Relaxed point defects in AgGaLiAlS4 (I-4)

Each is one defect in a periodic cell, named by the atoms that it adds and removes. Nearby atoms may have rearranged, and its site needn't be the most stable one. Unless it was free, the lattice is the bulk crystal's, which may come from another functional.

P in place of one S atom (Ag6Al6Ga6Li6PS23, charge +1), relaxed in r2SCAN:
48
Lattice="-8.505 2.835 -5.1332 -2.835 8.505 5.1332 2.835 8.505 -5.1332" pbc="T T T"
Li -5.696 8.478 -7.628
Li -5.818 14.315 -7.443
Al -2.928 11.407 -7.245
S -7.046 6.83 -6.396
S -7.015 12.522 -6.432
S -4.291 10.001 -6.249
Ga -5.579 5.558 -5.171
Ag -2.888 14.177 -5.178
Ag -8.484 8.482 -5.119
Ga 0.045 11.267 -5.051
Ag -8.445 14.206 -5.121
Ga -5.698 11.318 -5.016
Ag -2.798 8.361 -4.936
P -6.544 3.667 -4.126
S 1.257 7.029 -3.778
S -4.403 12.734 -3.79
S -6.862 15.743 -3.804
S -4.503 6.962 -3.705
S -6.936 9.941 -3.727
S -1.199 9.915 -3.729
Li -8.517 11.394 -2.597
Al -0.075 14.113 -2.646
Al -5.585 14.27 -2.642
Li -2.812 5.667 -2.534
Al -5.676 8.504 -2.545
Al 0.035 8.459 -2.53
Li -2.839 11.312 -2.545
Li -2.632 16.863 -2.474
S -10.014 9.759 -1.525
S -7.029 13.018 -1.501
S -1.482 1.607 -1.383
S -1.428 7.256 -1.316
S -7.145 7.376 -1.25
S -4.224 9.72 -1.32
S -1.469 12.922 -1.343
S -4.179 15.458 -1.335
S -4.142 4.067 -1.211
Ga -8.68 8.639 -0.124
Ag -5.569 11.46 -0.127
Ag -0.062 0.021 -0.037
Ga -2.805 8.506 -0.005
Ga -2.819 14.172 0.007
S -7.809 10.578 0.981
S -4.074 7.084 1.252
S -1.602 9.917 1.318
S -1.581 4.18 1.362
S -4.049 12.811 1.367
Al -2.816 11.343 2.572

P in place of one S atom (Ag6Al6Ga6Li6PS23, charge +3), relaxed in r2SCAN:
48
Lattice="-8.505 2.835 -5.1332 -2.835 8.505 5.1332 2.835 8.505 -5.1332" pbc="T T T"
Li -5.603 8.491 -7.915
Al -2.742 11.102 -7.64
Li -5.837 14.35 -7.632
S -7.126 7.149 -6.613
S -4.364 10.043 -6.554
S -7.007 12.564 -6.561
Ga -5.7 11.316 -5.202
Ag -2.877 8.609 -5.134
Ga -5.949 6.164 -5.049
Ag -2.885 14.185 -5.026
P -6.499 3.996 -4.353
S 1.226 7.08 -3.857
S -6.823 15.471 -3.887
S -4.461 7.178 -3.761
S -6.907 10.032 -3.768
S -1.225 9.971 -3.831
S -4.351 12.541 -3.786
Al -5.077 14.447 -3.036
Li -2.872 5.679 -2.575
Al -0.013 8.515 -2.606
Li -8.591 11.279 -2.614
Al -0.033 14.187 -2.56
Al -5.66 8.628 -2.511
Li -2.737 11.267 -2.483
Li -2.705 16.979 -2.368
S -4.293 4.058 -1.382
S -7.083 7.275 -1.385
S -1.507 7.338 -1.387
S -9.888 9.724 -1.283
S -1.425 12.927 -1.326
S -4.238 15.411 -1.262
S -1.364 1.702 -1.231
S -4.228 9.818 -1.247
S -7.74 12.606 -0.551
Ag -0.022 11.233 -0.069
Ga -2.871 2.908 0.021
Ag -0.058 5.839 0.032
Ga -8.474 8.455 -0.025
Ga -2.832 8.535 0.032
Ga -2.814 14.132 -0.019
Ag -5.688 11.286 0.14
S -1.625 4.31 1.299
S -4.107 12.81 1.314
S -4.077 7.149 1.365
S -7.186 9.672 1.413
S -1.601 9.915 1.39
Al -2.838 11.401 2.542
Ag -2.831 8.507 5.094

P in place of one S atom (Ag6Al6Ga6Li6PS23, charge +2, atomic moments summing to 0.6 μB), loosely relaxed in r2SCAN:
48
Lattice="-8.505 2.835 -5.1332 -2.835 8.505 5.1332 2.835 8.505 -5.1332" pbc="T T T"
Li -5.6 8.503 -7.877
Al -2.732 11.167 -7.658
Li -5.787 14.314 -7.666
S -7.117 7.126 -6.594
S -7.009 12.566 -6.553
S -4.339 10.074 -6.549
Ga -5.701 11.306 -5.201
Ag -2.853 8.621 -5.137
Ga -5.919 6.122 -5.042
Ag -2.913 14.174 -5.026
P -6.514 3.996 -4.303
S -6.829 15.489 -3.889
S 1.222 7.066 -3.838
S -4.447 7.187 -3.769
S -6.917 10.031 -3.765
S -1.212 9.975 -3.819
S -4.376 12.547 -3.766
Al -5.085 14.466 -3.035
Li -2.875 5.684 -2.578
Al -0.009 8.509 -2.603
Li -8.595 11.312 -2.58
Al -0.018 14.175 -2.573
Al -5.657 8.622 -2.524
Li -2.742 11.266 -2.489
Li -2.707 16.98 -2.4
S -7.084 7.278 -1.383
S -1.501 7.34 -1.381
S -1.391 1.688 -1.277
S -4.269 4.074 -1.346
S -9.902 9.714 -1.315
S -4.232 9.811 -1.268
S -1.431 12.933 -1.337
S -4.226 15.414 -1.263
S -7.772 12.607 -0.597
Ag -0.027 11.238 -0.064
Ga -2.849 2.893 0.009
Ag -0.052 5.82 0.021
Ga -8.485 8.483 -0.041
Ga -2.847 8.537 0.02
Ga -2.813 14.129 -0.003
Ag -5.702 11.276 0.153
S -1.608 4.283 1.306
S -4.102 12.812 1.327
S -4.076 7.13 1.353
S -7.209 9.671 1.432
S -1.615 9.912 1.377
Al -2.843 11.4 2.545
Ag -2.84 8.513 5.121

P in place of one S atom (Ag12Al12Ga12Li12PS47, charge -1), relaxed in r2SCAN:
96
Lattice="-5.67 5.67 -10.2664 -8.505 -8.505 -5.1332 -8.505 8.505 5.1332" pbc="T T T"
Ag -14.084 -2.763 -15.328
P -12.703 -1.327 -13.971
Li -14.243 0.047 -12.74
S -12.777 -4.097 -11.564
S -18.469 1.62 -11.608
S -12.786 1.642 -11.579
Ag -17.024 0.026 -10.254
Ag -11.334 -0.026 -10.3
Ga -8.507 2.836 -10.262
Ga -19.841 2.864 -10.257
Ga -14.17 2.86 -10.262
Ag -11.329 5.67 -10.256
S -7.273 4.225 -8.952
S -9.727 -4.22 -8.923
S -12.952 -1.453 -8.925
S -9.736 1.439 -8.933
S -15.389 1.462 -8.918
S -18.615 4.198 -8.894
S -12.951 4.237 -8.911
S -15.415 7.118 -8.928
S -9.715 7.128 -8.925
Li -11.337 -2.839 -7.702
Al -14.168 -0.003 -7.703
Al -8.504 0.001 -7.7
Li -17 2.842 -7.684
Li -11.339 2.832 -7.71
Li -5.664 2.856 -7.698
Al -19.899 5.706 -7.729
Al -14.179 5.686 -7.692
Al -8.49 5.663 -7.711
Li -17.052 8.507 -7.713
Li -11.332 8.509 -7.705
S -9.97 -6.894 -6.51
S -15.621 -1.222 -6.472
S -9.946 -1.23 -6.466
S -12.718 1.224 -6.478
S -7.051 1.227 -6.477
S -9.956 4.441 -6.487
S -15.608 4.453 -6.459
S -18.372 6.867 -6.467
S -12.715 6.904 -6.471
S -15.641 10.107 -6.481
S -7.091 6.871 -6.424
Ag -8.472 -2.878 -5.161
Ga -11.315 -5.678 -5.143
Ag -14.169 -2.836 -5.128
Ga -16.999 0.005 -5.125
Ga -11.334 -0.001 -5.135
Ga -5.679 -0.006 -5.129
Ag -14.169 2.827 -5.125
Ag -8.499 2.843 -5.137
Ga -5.655 5.647 -5.141
Ga -17.008 5.677 -5.123
Ga -11.328 5.669 -5.139
Ag -14.176 8.516 -5.134
S -10.126 -4.265 -3.798
S -12.572 -1.367 -3.787
S -6.905 -1.385 -3.794
S -15.779 1.382 -3.786
S -10.105 1.385 -3.806
S -4.453 1.366 -3.778
S -12.552 4.289 -3.806
S -6.894 4.28 -3.778
S -15.774 7.062 -3.782
S -10.117 7.058 -3.787
S -12.564 9.962 -3.794
Al -11.348 -2.826 -2.566
Al -5.658 -2.845 -2.581
Li -8.511 -0.005 -2.565
Li -2.832 -0.016 -2.569
Al -11.34 2.829 -2.565
Al -5.671 2.827 -2.561
Li -14.157 5.674 -2.577
Li -8.5 5.674 -2.568
Al -11.345 8.515 -2.567
Li -14.174 0.02 -2.522
Al -16.994 2.853 -2.549
S -15.519 4.071 -1.386
S -9.875 4.058 -1.351
S -9.906 -1.597 -1.328
S -4.222 -1.611 -1.335
S -12.787 1.648 -1.35
S -7.121 1.6 -1.332
S -4.221 4.052 -1.337
S -12.79 7.29 -1.34
S -9.882 9.724 -1.34
Ag -11.404 0.016 -0.003
Ga -8.512 2.827 0.001
Ag -11.34 5.667 -0.003
Ag -11.327 11.318 0.026
Ga -14.263 2.765 0.077
S -12.947 4.249 1.315
S -7.28 4.21 1.333
S -9.719 7.115 1.333
Al -8.505 5.657 2.568
S -7.066 6.878 3.783

P in place of one S atom (Ag12Al12Ga12Li12PS47, atomic moments summing to 0.5 μB), relaxed in r2SCAN:
96
Lattice="-5.67 5.67 -10.2664 -8.505 -8.505 -5.1332 -8.505 8.505 5.1332" pbc="T T T"
P -12.622 -1.409 -14.098
Li -14.299 0.019 -12.817
S -12.774 -4.09 -11.583
S -18.472 1.625 -11.62
S -12.802 1.593 -11.635
Ag -17.025 0.018 -10.267
Ag -11.346 -0.004 -10.285
Ga -14.171 2.831 -10.281
Ga -8.521 2.823 -10.274
Ga -19.823 2.837 -10.24
S -9.729 -4.207 -8.932
S -12.948 -1.453 -8.931
S -15.392 1.448 -8.936
S -9.739 1.446 -8.929
S -18.574 4.19 -8.912
S -12.953 4.217 -8.935
S -7.295 4.209 -8.929
S -15.399 7.13 -8.924
S -9.726 7.125 -8.928
Li -11.337 -2.829 -7.703
Al -14.169 -0.001 -7.705
Al -8.506 0.002 -7.698
Li -16.978 2.822 -7.682
Li -11.345 2.836 -7.708
Li -5.665 2.838 -7.695
Al -19.822 5.64 -7.696
Al -14.172 5.674 -7.705
Al -8.51 5.67 -7.698
Li -17.02 8.512 -7.708
Li -11.341 8.51 -7.706
S -9.949 -6.855 -6.482
S -15.625 -1.216 -6.473
S -9.955 -1.223 -6.471
S -12.723 1.229 -6.48
S -7.048 1.226 -6.481
S -9.96 4.444 -6.485
S -15.615 4.453 -6.467
S -18.384 6.891 -6.474
S -12.715 6.898 -6.483
S -15.622 10.121 -6.474
S -7.074 6.879 -6.447
Ag -8.479 -2.846 -5.162
Ag -8.532 -8.462 -5.106
Ga -11.349 -5.651 -5.131
Ag -14.176 -2.826 -5.133
Ga -17.002 0.01 -5.127
Ga -11.335 0.012 -5.136
Ga -5.672 -0.001 -5.132
Ag -14.167 2.838 -5.131
Ag -8.496 2.843 -5.145
Ag -2.824 2.81 -5.107
Ga -17.001 5.683 -5.13
Ga -11.334 5.673 -5.14
Ga -5.657 5.653 -5.135
Ag -14.164 8.51 -5.141
S -10.133 -4.248 -3.813
S -12.573 -1.363 -3.794
S -6.898 -1.382 -3.792
S -15.779 1.393 -3.788
S -10.096 1.389 -3.804
S -4.452 1.374 -3.776
S -12.551 4.291 -3.801
S -6.896 4.286 -3.788
S -15.778 7.072 -3.796
S -10.115 7.059 -3.796
S -12.56 9.957 -3.789
Al -11.349 -2.809 -2.569
Al -5.668 -2.844 -2.584
Li -14.165 0.024 -2.557
Li -8.5 0.007 -2.562
Li -2.834 0.008 -2.552
Al -11.318 2.844 -2.577
Al -5.674 2.837 -2.563
Al -16.984 2.876 -2.574
Li -14.147 5.7 -2.595
Li -8.5 5.68 -2.57
Al -11.333 8.508 -2.561
S -12.766 1.629 -1.368
S -15.518 4.101 -1.393
S -9.89 -1.602 -1.339
S -4.227 -1.615 -1.343
S -7.121 1.621 -1.327
S -9.875 4.075 -1.338
S -4.223 4.069 -1.344
S -12.781 7.288 -1.332
S -9.88 9.732 -1.339
Ag -11.353 0.021 -0.009
Ag -5.669 0.001 -0.002
Ga -14.19 2.819 -0.015
Ga -8.504 2.85 0.011
Ag -11.328 5.678 0.013
S -12.95 4.226 1.323
S -7.281 4.244 1.359
S -9.72 7.136 1.357
Al -8.502 5.693 2.59
S -7.054 6.937 3.849
